Relaxed surfaces of MgZn2 (P63/mmc)

Miller indices refer to the conventional cell with roughly a = 5.2 Å, c = 8.5 Å. A slab's termination, or an adsorbate's site, needn't be the most stable one. Unless it was free, the lattice is the bulk crystal's, which may come from another functional.

A (10-13) slab with Cl added as an adsorbate (1 Cl, 32 Mg and 64 Zn atoms), relaxed in RPBE with the first 49 atoms held:
97
Lattice="10.5509 0 0 2.6377 16.2056 0 0 0 24.0707" pbc="T T F"
Zn 2.669 15.83 6.089
Zn 2.652 3.811 6.322
Zn 7.922 3.809 6.363
Mg 5.278 7.798 6.876
Mg 10.553 7.801 6.882
Zn 3.968 10.518 6.859
Zn 6.586 10.541 6.872
Zn 9.243 10.529 6.888
Zn 11.872 10.514 6.874
Mg 2.651 13.18 6.912
Zn 2.648 6.187 6.981
Zn 7.907 6.194 6.988
Zn 1.338 1.743 7.109
Mg 7.915 13.211 7.06
Zn 9.246 1.754 7.172
Mg 5.252 15.248 7.17
Mg 10.6 15.242 7.161
Zn 3.943 1.802 7.276
Zn 6.63 1.806 7.319
Mg 5.28 4.568 7.394
Mg 10.561 4.564 7.381
Zn 2.637 8.605 8.014
Zn 7.912 8.609 7.997
Zn 5.283 12.421 8.111
Zn 10.556 12.426 8.071
Zn 7.931 15.939 8.101
Zn 2.65 16.181 8.775
Mg 2.644 3.891 9.312
Mg 7.913 3.895 9.339
Zn 1.306 6.621 9.352
Zn 3.975 6.628 9.36
Zn 6.577 6.632 9.372
Zn 9.248 6.634 9.367
Mg 5.273 9.472 9.517
Mg 10.559 9.467 9.522
Zn 5.263 2.27 9.608
Zn 10.574 2.406 9.577
Mg 2.647 11.325 9.551
Mg 7.912 11.324 9.582
Zn 11.901 14.117 9.647
Zn 3.936 14.148 9.67
Zn 6.637 14.223 9.693
Zn 9.206 14.185 9.659
Mg 7.894 0.716 9.863
Mg 2.653 0.753 9.913
Zn 5.258 4.786 10.695
Zn 10.563 4.808 10.706
Zn 2.64 8.475 10.79
Zn 7.911 8.48 10.781
Zn 10.538 12.152 10.847
Zn 5.301 12.171 10.858
Mg 7.902 16.189 11.603
Mg 0.021 0.059 11.725
Zn 3.914 2.782 11.89
Zn 6.628 2.831 11.86
Zn 9.205 2.834 11.921
Zn 5.294 14.641 11.922
Zn 1.337 2.806 11.977
Mg 2.635 5.626 11.98
Mg 7.903 5.628 11.999
Mg 5.267 7.483 12.04
Mg 10.541 7.497 12.024
Zn 10.549 14.564 11.971
Zn 3.972 10.342 12.18
Zn 6.584 10.336 12.184
Zn 9.248 10.332 12.191
Zn 11.865 10.343 12.175
Mg 2.642 13.076 12.207
Mg 7.925 13.065 12.24
Zn 7.879 0.791 12.779
Zn 2.659 0.883 13.171
Zn 10.525 4.589 13.417
Zn 5.253 4.493 13.518
Zn 2.64 8.376 13.564
Zn 7.899 8.366 13.569
Mg 5.28 12.395 14.159
Mg 10.551 12.403 14.166
Zn 3.961 15.136 14.249
Mg 5.324 1.67 14.31
Zn 6.612 15.157 14.301
Zn 9.234 15.181 14.395
Zn 11.894 15.226 14.368
Mg 10.601 1.706 14.573
Mg 2.614 3.813 14.599
Mg 7.893 3.759 14.622
Zn 1.294 6.466 14.621
Zn 2.644 10.77 14.577
Zn 7.917 10.779 14.563
Zn 3.955 6.437 14.653
Zn 6.568 6.432 14.68
Zn 9.22 6.44 14.67
Mg 5.271 9.166 14.681
Mg 10.555 9.175 14.665
Zn 7.911 13.148 15.225
Zn 2.639 13.154 15.169
Zn 7.896 1.114 15.441
Cl 1.53 2.56 16.368

A (10-13) slab with Cl added as an adsorbate (1 Cl, 32 Mg and 64 Zn atoms), relaxed in RPBE with the first 49 atoms held:
97
Lattice="10.5509 0 0 2.6377 16.2056 0 0 0 24.0707" pbc="T T F"
Zn 2.669 15.83 6.089
Zn 2.652 3.811 6.322
Zn 7.922 3.809 6.363
Mg 5.278 7.798 6.876
Mg 10.553 7.801 6.882
Zn 3.968 10.518 6.859
Zn 6.586 10.541 6.872
Zn 9.243 10.529 6.888
Zn 11.872 10.514 6.874
Mg 2.651 13.18 6.912
Zn 2.648 6.187 6.981
Zn 7.907 6.194 6.988
Zn 1.338 1.743 7.109
Mg 7.915 13.211 7.06
Zn 9.246 1.754 7.172
Mg 5.252 15.248 7.17
Mg 10.6 15.242 7.161
Zn 3.943 1.802 7.276
Zn 6.63 1.806 7.319
Mg 5.28 4.568 7.394
Mg 10.561 4.564 7.381
Zn 2.637 8.605 8.014
Zn 7.912 8.609 7.997
Zn 5.283 12.421 8.111
Zn 10.556 12.426 8.071
Zn 7.931 15.939 8.101
Zn 2.65 16.181 8.775
Mg 2.644 3.891 9.312
Mg 7.913 3.895 9.339
Zn 1.306 6.621 9.352
Zn 3.975 6.628 9.36
Zn 6.577 6.632 9.372
Zn 9.248 6.634 9.367
Mg 5.273 9.472 9.517
Mg 10.559 9.467 9.522
Zn 5.263 2.27 9.608
Zn 10.574 2.406 9.577
Mg 2.647 11.325 9.551
Mg 7.912 11.324 9.582
Zn 11.901 14.117 9.647
Zn 3.936 14.148 9.67
Zn 6.637 14.223 9.693
Zn 9.206 14.185 9.659
Mg 7.894 0.716 9.863
Mg 2.653 0.753 9.913
Zn 5.258 4.786 10.695
Zn 10.563 4.808 10.706
Zn 2.64 8.475 10.79
Zn 7.911 8.48 10.781
Zn 5.3 12.175 10.866
Zn 10.547 12.161 10.856
Mg 7.903 16.193 11.616
Mg 0.017 0.039 11.718
Zn 3.918 2.726 11.874
Zn 1.357 2.778 11.885
Zn 6.612 2.824 11.9
Zn 9.209 2.812 11.891
Mg 2.637 5.63 11.961
Mg 7.912 5.616 12.006
Mg 5.274 7.479 12.03
Mg 10.543 7.484 12.033
Zn 10.525 14.596 11.951
Zn 5.301 14.69 11.951
Zn 3.978 10.32 12.181
Zn 6.593 10.332 12.189
Zn 9.251 10.328 12.189
Zn 11.861 10.316 12.168
Mg 2.658 13.042 12.202
Mg 7.925 13.065 12.232
Zn 7.865 0.832 12.895
Zn 5.253 4.567 13.377
Zn 2.642 1.012 13.492
Zn 10.537 4.498 13.497
Zn 2.63 8.324 13.559
Zn 7.921 8.337 13.557
Mg 5.312 12.37 14.138
Mg 10.568 12.344 14.153
Zn 11.922 15.007 14.247
Zn 3.979 15.127 14.297
Zn 6.644 15.134 14.273
Mg 5.301 1.639 14.372
Mg 10.591 1.732 14.417
Zn 9.253 15.126 14.358
Mg 2.625 3.748 14.479
Mg 7.902 3.735 14.635
Zn 2.635 10.711 14.577
Zn 7.93 10.742 14.579
Zn 1.305 6.401 14.668
Zn 3.961 6.4 14.689
Zn 6.579 6.415 14.667
Zn 9.221 6.403 14.68
Mg 5.281 9.134 14.675
Mg 10.553 9.134 14.677
Zn 2.72 13.077 15.205
Zn 7.928 13.115 15.224
Zn 8.239 0.808 15.552
Cl 6.414 2.554 16.436

A (10-13) slab with Cl added as an adsorbate (1 Cl, 32 Mg and 64 Zn atoms), relaxed in RPBE with the first 49 atoms held:
97
Lattice="10.5509 0 0 2.6377 16.2056 0 0 0 24.0707" pbc="T T F"
Zn 2.669 15.83 6.089
Zn 2.652 3.811 6.322
Zn 7.922 3.809 6.363
Mg 5.278 7.798 6.876
Mg 10.553 7.801 6.882
Zn 3.968 10.518 6.859
Zn 6.586 10.541 6.872
Zn 9.243 10.529 6.888
Zn 11.872 10.514 6.874
Mg 2.651 13.18 6.912
Zn 2.648 6.187 6.981
Zn 7.907 6.194 6.988
Zn 1.338 1.743 7.109
Mg 7.915 13.211 7.06
Zn 9.246 1.754 7.172
Mg 5.252 15.248 7.17
Mg 10.6 15.242 7.161
Zn 3.943 1.802 7.276
Zn 6.63 1.806 7.319
Mg 5.28 4.568 7.394
Mg 10.561 4.564 7.381
Zn 2.637 8.605 8.014
Zn 7.912 8.609 7.997
Zn 5.283 12.421 8.111
Zn 10.556 12.426 8.071
Zn 7.931 15.939 8.101
Zn 2.65 16.181 8.775
Mg 2.644 3.891 9.312
Mg 7.913 3.895 9.339
Zn 1.306 6.621 9.352
Zn 3.975 6.628 9.36
Zn 6.577 6.632 9.372
Zn 9.248 6.634 9.367
Mg 5.273 9.472 9.517
Mg 10.559 9.467 9.522
Zn 5.263 2.27 9.608
Zn 10.574 2.406 9.577
Mg 2.647 11.325 9.551
Mg 7.912 11.324 9.582
Zn 11.901 14.117 9.647
Zn 3.936 14.148 9.67
Zn 6.637 14.223 9.693
Zn 9.206 14.185 9.659
Mg 7.894 0.716 9.863
Mg 2.653 0.753 9.913
Zn 5.258 4.786 10.695
Zn 10.563 4.808 10.706
Zn 2.64 8.475 10.79
Zn 7.911 8.48 10.781
Zn 5.295 12.189 10.865
Zn 10.539 12.156 10.857
Mg 5.262 0 11.632
Mg 0.025 0.048 11.696
Zn 3.915 2.736 11.849
Zn 1.354 2.803 11.889
Zn 6.621 2.814 11.869
Zn 9.202 2.863 11.916
Mg 2.663 5.615 11.926
Zn 5.287 14.696 11.946
Mg 7.904 5.621 11.99
Mg 5.276 7.49 12.025
Zn 10.534 14.571 11.97
Mg 10.549 7.513 12.11
Zn 3.971 10.331 12.164
Zn 6.581 10.335 12.152
Zn 9.254 10.332 12.214
Zn 11.863 10.333 12.188
Mg 2.638 13.076 12.203
Mg 7.906 13.078 12.226
Zn 7.909 0.801 12.798
Zn 2.616 1.013 13.423
Zn 5.278 4.504 13.459
Zn 10.528 4.503 13.537
Zn 7.929 8.345 13.528
Zn 2.628 8.37 13.577
Mg 5.271 12.397 14.143
Mg 10.544 12.412 14.135
Zn 3.936 15.169 14.287
Zn 6.603 15.155 14.28
Mg 5.3 1.702 14.376
Mg 10.512 1.711 14.416
Zn 9.216 15.207 14.42
Zn 11.865 15.2 14.368
Mg 2.653 3.714 14.486
Zn 7.875 10.78 14.521
Zn 1.389 6.345 14.554
Zn 3.996 6.429 14.632
Zn 2.658 10.77 14.558
Mg 7.882 3.746 14.652
Zn 6.58 6.429 14.662
Mg 5.285 9.163 14.659
Zn 9.199 6.386 14.751
Mg 10.572 9.215 14.837
Zn 2.635 13.148 15.171
Zn 7.903 13.144 15.213
Zn 7.887 1.097 15.485
Cl 10.186 7.836 16.756

A (10-13) slab with OH added as an adsorbate (1 H, 32 Mg, 1 O and 64 Zn atoms), relaxed in RPBE with the first 49 atoms held:
98
Lattice="10.5509 0 0 2.6377 16.2056 0 0 0 24.0707" pbc="T T F"
Zn 2.669 15.83 6.089
Zn 2.652 3.811 6.322
Zn 7.922 3.809 6.363
Mg 5.278 7.798 6.876
Mg 10.553 7.801 6.882
Zn 3.968 10.518 6.859
Zn 6.586 10.541 6.872
Zn 9.243 10.529 6.888
Zn 11.872 10.514 6.874
Mg 2.651 13.18 6.912
Zn 2.648 6.187 6.981
Zn 7.907 6.194 6.988
Zn 1.338 1.743 7.109
Mg 7.915 13.211 7.06
Zn 9.246 1.754 7.172
Mg 5.252 15.248 7.17
Mg 10.6 15.242 7.161
Zn 3.943 1.802 7.276
Zn 6.63 1.806 7.319
Mg 5.28 4.568 7.394
Mg 10.561 4.564 7.381
Zn 2.637 8.605 8.014
Zn 7.912 8.609 7.997
Zn 5.283 12.421 8.111
Zn 10.556 12.426 8.071
Zn 7.931 15.939 8.101
Zn 2.65 16.181 8.775
Mg 2.644 3.891 9.312
Mg 7.913 3.895 9.339
Zn 1.306 6.621 9.352
Zn 3.975 6.628 9.36
Zn 6.577 6.632 9.372
Zn 9.248 6.634 9.367
Mg 5.273 9.472 9.517
Mg 10.559 9.467 9.522
Zn 5.263 2.27 9.608
Zn 10.574 2.406 9.577
Mg 2.647 11.325 9.551
Mg 7.912 11.324 9.582
Zn 11.901 14.117 9.647
Zn 3.936 14.148 9.67
Zn 6.637 14.223 9.693
Zn 9.206 14.185 9.659
Mg 7.894 0.716 9.863
Mg 2.653 0.753 9.913
Zn 5.258 4.786 10.695
Zn 10.563 4.808 10.706
Zn 2.64 8.475 10.79
Zn 7.911 8.48 10.781
Zn 10.54 12.152 10.849
Zn 5.299 12.164 10.854
Mg 7.905 16.186 11.598
Mg 0.023 0.066 11.737
Zn 3.912 2.789 11.892
Zn 6.628 2.84 11.864
Zn 9.207 2.832 11.934
Zn 5.302 14.622 11.926
Zn 1.336 2.807 11.962
Mg 2.633 5.616 11.996
Mg 7.898 5.633 11.998
Mg 5.26 7.481 12.044
Mg 10.541 7.498 12.026
Zn 10.554 14.563 11.975
Zn 3.971 10.337 12.182
Zn 6.581 10.336 12.186
Zn 9.247 10.331 12.193
Zn 11.864 10.34 12.179
Mg 2.646 13.076 12.208
Mg 7.929 13.063 12.241
Zn 7.873 0.79 12.778
Zn 2.674 0.86 13.116
Zn 10.512 4.624 13.382
Zn 5.228 4.481 13.54
Zn 2.635 8.371 13.57
Zn 7.887 8.365 13.571
Mg 5.284 12.397 14.162
Mg 10.557 12.407 14.166
Mg 5.333 1.666 14.302
Zn 3.973 15.135 14.252
Zn 6.621 15.169 14.316
Zn 9.249 15.185 14.405
Zn 11.912 15.247 14.38
Mg 10.641 1.749 14.598
Mg 2.56 3.797 14.647
Mg 7.888 3.769 14.615
Zn 1.282 6.466 14.639
Zn 2.643 10.768 14.582
Zn 7.915 10.779 14.565
Zn 3.937 6.426 14.674
Zn 6.553 6.431 14.682
Zn 9.208 6.445 14.682
Mg 5.264 9.165 14.684
Mg 10.547 9.176 14.666
Zn 2.643 13.156 15.167
Zn 7.919 13.152 15.223
Zn 7.924 1.131 15.436
O 1.469 2.594 15.778
H 1.819 2.1 16.534

A (10-13) slab with OH added as an adsorbate (1 H, 32 Mg, 1 O and 64 Zn atoms), relaxed in RPBE with the first 49 atoms held:
98
Lattice="10.5509 0 0 2.6377 16.2056 0 0 0 24.0707" pbc="T T F"
Zn 2.669 15.83 6.089
Zn 2.652 3.811 6.322
Zn 7.922 3.809 6.363
Mg 5.278 7.798 6.876
Mg 10.553 7.801 6.882
Zn 3.968 10.518 6.859
Zn 6.586 10.541 6.872
Zn 9.243 10.529 6.888
Zn 11.872 10.514 6.874
Mg 2.651 13.18 6.912
Zn 2.648 6.187 6.981
Zn 7.907 6.194 6.988
Zn 1.338 1.743 7.109
Mg 7.915 13.211 7.06
Zn 9.246 1.754 7.172
Mg 5.252 15.248 7.17
Mg 10.6 15.242 7.161
Zn 3.943 1.802 7.276
Zn 6.63 1.806 7.319
Mg 5.28 4.568 7.394
Mg 10.561 4.564 7.381
Zn 2.637 8.605 8.014
Zn 7.912 8.609 7.997
Zn 5.283 12.421 8.111
Zn 10.556 12.426 8.071
Zn 7.931 15.939 8.101
Zn 2.65 16.181 8.775
Mg 2.644 3.891 9.312
Mg 7.913 3.895 9.339
Zn 1.306 6.621 9.352
Zn 3.975 6.628 9.36
Zn 6.577 6.632 9.372
Zn 9.248 6.634 9.367
Mg 5.273 9.472 9.517
Mg 10.559 9.467 9.522
Zn 5.263 2.27 9.608
Zn 10.574 2.406 9.577
Mg 2.647 11.325 9.551
Mg 7.912 11.324 9.582
Zn 11.901 14.117 9.647
Zn 3.936 14.148 9.67
Zn 6.637 14.223 9.693
Zn 9.206 14.185 9.659
Mg 7.894 0.716 9.863
Mg 2.653 0.753 9.913
Zn 5.258 4.786 10.695
Zn 10.563 4.808 10.706
Zn 2.64 8.475 10.79
Zn 7.911 8.48 10.781
Zn 5.291 12.181 10.869
Zn 10.537 12.16 10.857
Mg 5.267 0.009 11.649
Mg 0.012 0.048 11.707
Zn 3.916 2.737 11.855
Zn 1.357 2.781 11.903
Zn 6.619 2.795 11.869
Zn 9.212 2.842 11.921
Zn 10.55 14.604 11.943
Zn 5.266 14.716 11.944
Mg 2.655 5.632 11.962
Mg 7.918 5.617 12.004
Mg 5.283 7.484 12.043
Mg 10.55 7.493 12.026
Zn 3.972 10.336 12.181
Zn 6.581 10.332 12.183
Zn 9.247 10.327 12.187
Zn 11.864 10.324 12.18
Mg 2.63 13.075 12.202
Mg 7.893 13.061 12.216
Zn 7.92 0.828 12.896
Zn 10.596 4.619 13.37
Zn 2.594 1.049 13.52
Zn 5.305 4.49 13.489
Zn 2.663 8.348 13.582
Zn 7.916 8.343 13.562
Mg 5.252 12.387 14.135
Mg 10.529 12.364 14.149
Zn 6.569 15.137 14.267
Zn 9.169 15.079 14.274
Zn 3.901 15.177 14.287
Zn 11.842 15.157 14.327
Mg 5.239 1.705 14.391
Mg 10.496 1.714 14.435
Mg 2.653 3.763 14.483
Mg 7.961 3.735 14.615
Zn 2.637 10.744 14.584
Zn 7.918 10.746 14.571
Zn 1.337 6.42 14.678
Zn 3.998 6.41 14.666
Zn 6.616 6.398 14.711
Zn 9.255 6.428 14.669
Mg 10.569 9.148 14.677
Mg 5.295 9.151 14.681
Zn 2.621 13.132 15.16
Zn 7.847 13.113 15.223
Zn 7.566 0.84 15.652
O 9.183 2.532 15.779
H 9.458 2.861 16.652

A (10-13) slab (32 Mg and 64 Zn atoms), relaxed in RPBE with the first 49 atoms held:
96
Lattice="10.5509 0 0 2.6377 16.2056 0 0 0 24.0707" pbc="T T F"
Zn 2.669 15.83 6.089
Zn 2.652 3.811 6.322
Zn 7.922 3.809 6.363
Mg 5.278 7.798 6.876
Mg 10.553 7.801 6.882
Zn 3.968 10.518 6.859
Zn 6.586 10.541 6.872
Zn 9.243 10.529 6.888
Zn 11.872 10.514 6.874
Mg 2.651 13.18 6.912
Zn 2.648 6.187 6.981
Zn 7.907 6.194 6.988
Zn 1.338 1.743 7.109
Mg 7.915 13.211 7.06
Zn 9.246 1.754 7.172
Mg 5.252 15.248 7.17
Mg 10.6 15.242 7.161
Zn 3.943 1.802 7.276
Zn 6.63 1.806 7.319
Mg 5.28 4.568 7.394
Mg 10.561 4.564 7.381
Zn 2.637 8.605 8.014
Zn 7.912 8.609 7.997
Zn 5.283 12.421 8.111
Zn 10.556 12.426 8.071
Zn 7.931 15.939 8.101
Zn 2.65 16.181 8.775
Mg 2.644 3.891 9.312
Mg 7.913 3.895 9.339
Zn 1.306 6.621 9.352
Zn 3.975 6.628 9.36
Zn 6.577 6.632 9.372
Zn 9.248 6.634 9.367
Mg 5.273 9.472 9.517
Mg 10.559 9.467 9.522
Zn 5.263 2.27 9.608
Zn 10.574 2.406 9.577
Mg 2.647 11.325 9.551
Mg 7.912 11.324 9.582
Zn 11.901 14.117 9.647
Zn 3.936 14.148 9.67
Zn 6.637 14.223 9.693
Zn 9.206 14.185 9.659
Mg 7.894 0.716 9.863
Mg 2.653 0.753 9.913
Zn 5.258 4.786 10.695
Zn 10.563 4.808 10.706
Zn 2.64 8.475 10.79
Zn 7.911 8.48 10.781
Zn 10.542 12.155 10.848
Zn 5.3 12.184 10.871
Mg 5.262 -0.002 11.635
Mg 0.026 0.039 11.699
Zn 3.917 2.74 11.861
Zn 1.357 2.778 11.885
Zn 6.621 2.816 11.876
Zn 9.205 2.84 11.908
Zn 5.287 14.697 11.945
Mg 2.644 5.62 11.97
Mg 7.913 5.62 12.006
Mg 5.276 7.482 12.039
Mg 10.545 7.489 12.033
Zn 10.536 14.563 11.973
Zn 3.975 10.331 12.175
Zn 6.586 10.334 12.183
Zn 9.249 10.334 12.189
Zn 11.861 10.324 12.173
Mg 2.639 13.071 12.204
Mg 7.913 13.073 12.228
Zn 7.905 0.792 12.794
Zn 2.628 1.028 13.469
Zn 5.274 4.513 13.467
Zn 10.559 4.513 13.492
Zn 2.643 8.351 13.583
Zn 7.919 8.35 13.566
Mg 5.28 12.394 14.148
Mg 10.549 12.394 14.154
Zn 3.944 15.175 14.292
Zn 6.612 15.151 14.271
Mg 5.308 1.704 14.381
Mg 10.519 1.723 14.411
Zn 9.226 15.204 14.422
Zn 11.872 15.199 14.367
Mg 2.637 3.737 14.506
Mg 7.908 3.76 14.643
Zn 2.639 10.761 14.568
Zn 7.922 10.769 14.564
Zn 1.317 6.413 14.66
Zn 3.973 6.412 14.674
Zn 6.587 6.423 14.695
Zn 9.236 6.425 14.68
Mg 5.282 9.157 14.675
Mg 10.563 9.161 14.668
Zn 2.645 13.147 15.159
Zn 7.91 13.145 15.209
Zn 7.899 1.114 15.473
